Relaxed structures from a DFT study of the etch step HF(g) → F (on 1 Ti) + H (on 1 O) (HF splitting its H-F bond, starting over Ti and O) on bare tetragonal SrTiO3(001), TiO2-ended

They can include metastable forms and reference structures, such as a clean host or a free molecule. Learned potentials proposed many of the starting structures, and made any amorphous part.

A slab (FHO64Sr16Ti24), relaxed in r2SCAN+rVV10 with the first 40 atoms held:
106
Lattice="11.0046 0 0 0 11.0046 0 0 0 25" pbc="T T F"
O 1.368 1.44 6.019
O 4.113 1.425 6.011
O 6.871 1.44 6.019
O 9.615 1.425 6.011
O 1.376 4.192 6.007
O 4.133 4.176 6
O 6.878 4.192 6.007
O 9.636 4.176 6
O 1.368 6.943 6.019
O 4.113 6.928 6.011
O 6.871 6.943 6.019
O 9.615 6.928 6.011
O 1.376 9.694 6.007
O 4.133 9.679 6
O 6.878 9.694 6.007
O 9.636 9.679 6
Ti 2.747 2.672 6.094
Ti 8.249 2.672 6.094
Ti 5.495 5.42 6.092
Ti 10.997 5.42 6.092
Ti 2.747 8.175 6.094
Ti 8.249 8.175 6.094
Ti 5.495 10.922 6.092
Ti 10.997 10.922 6.092
Sr -0.001 2.709 7.84
Sr 5.502 2.709 7.84
Sr 2.739 5.46 7.839
Sr 8.241 5.46 7.839
Sr -0.001 8.211 7.84
Sr 5.502 8.211 7.84
Sr 2.739 10.963 7.839
Sr 8.241 10.963 7.839
O 5.492 0.015 7.94
O 10.994 0.015 7.94
O 2.755 2.787 7.94
O 8.258 2.787 7.94
O 5.492 5.518 7.94
O 10.994 5.518 7.94
O 2.755 8.29 7.94
O 8.258 8.29 7.94
O 6.983 6.798 9.847
O 1.502 1.298 9.857
O 6.986 1.299 9.882
O 4.244 1.523 9.883
O 9.736 1.522 9.893
Ti 2.745 2.673 9.886
Ti 8.25 2.677 9.889
O 1.27 4.045 9.912
O 6.766 4.054 9.901
O 4.018 4.267 9.946
O 9.519 4.267 9.907
Ti 5.48 5.45 9.882
Ti 10.984 5.425 9.893
O 1.485 6.789 9.869
O 4.235 7.015 9.886
O 9.733 7.015 9.899
Ti 2.718 8.194 9.883
Ti 8.252 8.184 9.885
O 1.28 9.534 9.902
O 6.762 9.554 9.898
O 4.018 9.77 9.925
Ti 5.482 10.937 9.889
O 9.51 9.753 9.957
Ti 10.98 10.95 9.995
O 0.069 0.062 11.842
O 8.248 2.756 11.844
O 0.016 5.527 11.847
O 2.757 8.218 11.847
O 5.506 0.036 11.853
O 2.737 2.684 11.874
Sr 5.506 2.736 11.906
Sr 2.717 5.522 11.906
Sr 8.231 5.475 11.909
O 5.544 5.56 11.853
O 8.182 8.19 11.851
Sr 5.45 8.267 11.899
Sr 10.972 8.274 11.941
Sr 2.681 10.977 11.912
Sr 10.982 2.695 11.966
Sr 8.251 10.998 11.953
Ti 5.416 0.001 13.692
O 9.688 1.359 13.739
Ti 8.167 2.752 13.694
Ti 2.807 2.886 13.697
O 4.175 4.113 13.744
Ti 10.909 5.514 13.687
Ti 5.487 5.583 13.684
Ti 2.651 8.254 13.693
Ti 8.153 8.25 13.681
O 1.409 9.601 13.738
O 9.611 9.586 13.679
O 4.177 1.362 13.837
O 6.936 1.362 13.78
O 1.415 4.06 13.756
O 6.915 4.106 13.766
O 9.679 4.115 13.758
O 6.908 6.842 13.847
O 1.421 6.85 13.792
O 4.173 6.851 13.788
O 9.657 6.859 13.771
O 4.154 9.626 13.76
O 6.9 9.597 13.776
Ti 10.805 10.933 14.037
O 1.549 1.281 14.073
H 2.127 0.656 14.536
F 10.906 10.849 15.816

A slab (FHO64Sr16Ti24), relaxed in r2SCAN+rVV10 with the first 40 atoms held:
106
Lattice="11.0046 0 0 0 11.0046 0 0 0 25" pbc="T T F"
O 1.368 1.44 6.019
O 4.113 1.425 6.011
O 6.871 1.44 6.019
O 9.615 1.425 6.011
O 1.376 4.192 6.007
O 4.133 4.176 6
O 6.878 4.192 6.007
O 9.636 4.176 6
O 1.368 6.943 6.019
O 4.113 6.928 6.011
O 6.871 6.943 6.019
O 9.615 6.928 6.011
O 1.376 9.694 6.007
O 4.133 9.679 6
O 6.878 9.694 6.007
O 9.636 9.679 6
Ti 2.747 2.672 6.094
Ti 8.249 2.672 6.094
Ti 5.495 5.42 6.092
Ti 10.997 5.42 6.092
Ti 2.747 8.175 6.094
Ti 8.249 8.175 6.094
Ti 5.495 10.922 6.092
Ti 10.997 10.922 6.092
Sr -0.001 2.709 7.84
Sr 5.502 2.709 7.84
Sr 2.739 5.46 7.839
Sr 8.241 5.46 7.839
Sr -0.001 8.211 7.84
Sr 5.502 8.211 7.84
Sr 2.739 10.963 7.839
Sr 8.241 10.963 7.839
O 5.492 0.015 7.94
O 10.994 0.015 7.94
O 2.755 2.787 7.94
O 8.258 2.787 7.94
O 5.492 5.518 7.94
O 10.994 5.518 7.94
O 2.755 8.29 7.94
O 8.258 8.29 7.94
O 1.468 1.279 9.884
O 6.99 1.289 9.89
O 4.252 1.503 9.876
O 9.734 1.518 9.895
Ti 8.254 2.678 9.892
O 6.758 4.043 9.909
O 1.249 4.055 9.94
O 4.01 4.274 9.908
O 9.505 4.273 9.902
Ti 5.49 5.431 9.889
Ti 10.987 5.431 9.887
O 1.482 6.801 9.89
O 6.984 6.802 9.882
O 4.235 7.022 9.887
O 9.736 7.028 9.865
Ti 2.757 8.179 9.888
Ti 8.268 8.193 9.88
O 1.26 9.545 9.901
O 6.762 9.554 9.935
O 4.01 9.769 9.904
O 9.509 9.769 9.901
Ti 5.475 10.947 9.888
Ti 0.008 10.953 9.884
Ti 2.768 2.687 9.994
O 2.785 2.679 11.845
O 8.243 2.737 11.848
O 5.498 5.526 11.845
O 10.936 5.572 11.845
O 10.977 10.997 11.847
Sr 2.741 0.031 11.918
O 5.441 0.032 11.877
Sr 0.034 2.744 11.946
Sr 2.753 5.468 11.945
Sr 8.23 5.489 11.913
Sr 5.503 8.229 11.913
O 8.272 8.215 11.855
Sr 0.023 8.275 11.9
O 2.754 8.253 11.851
Sr 8.285 11.003 11.902
Sr 5.466 2.751 11.958
Ti 0.008 0.078 13.694
O 1.327 1.345 13.749
Ti 8.265 2.825 13.687
O 4.118 4.039 13.728
O 1.34 4.148 13.682
Ti 5.506 5.573 13.695
Ti 11 5.586 13.677
Ti 2.759 8.316 13.691
Ti 8.331 8.253 13.686
Ti 5.638 10.946 13.701
O 9.578 1.303 13.778
O 6.79 1.35 13.778
O 6.872 4.092 13.758
O 9.619 4.068 13.764
O 4.078 6.794 13.778
O 9.563 6.816 13.832
O 1.313 6.86 13.778
O 6.826 6.852 13.782
O 1.383 9.608 13.775
O 4.124 9.553 13.816
O 6.876 9.595 13.755
O 9.614 9.553 13.779
Ti 2.68 2.937 14.038
O 4.005 1.176 14.071
H 3.384 0.601 14.543
F 2.6 2.846 15.817
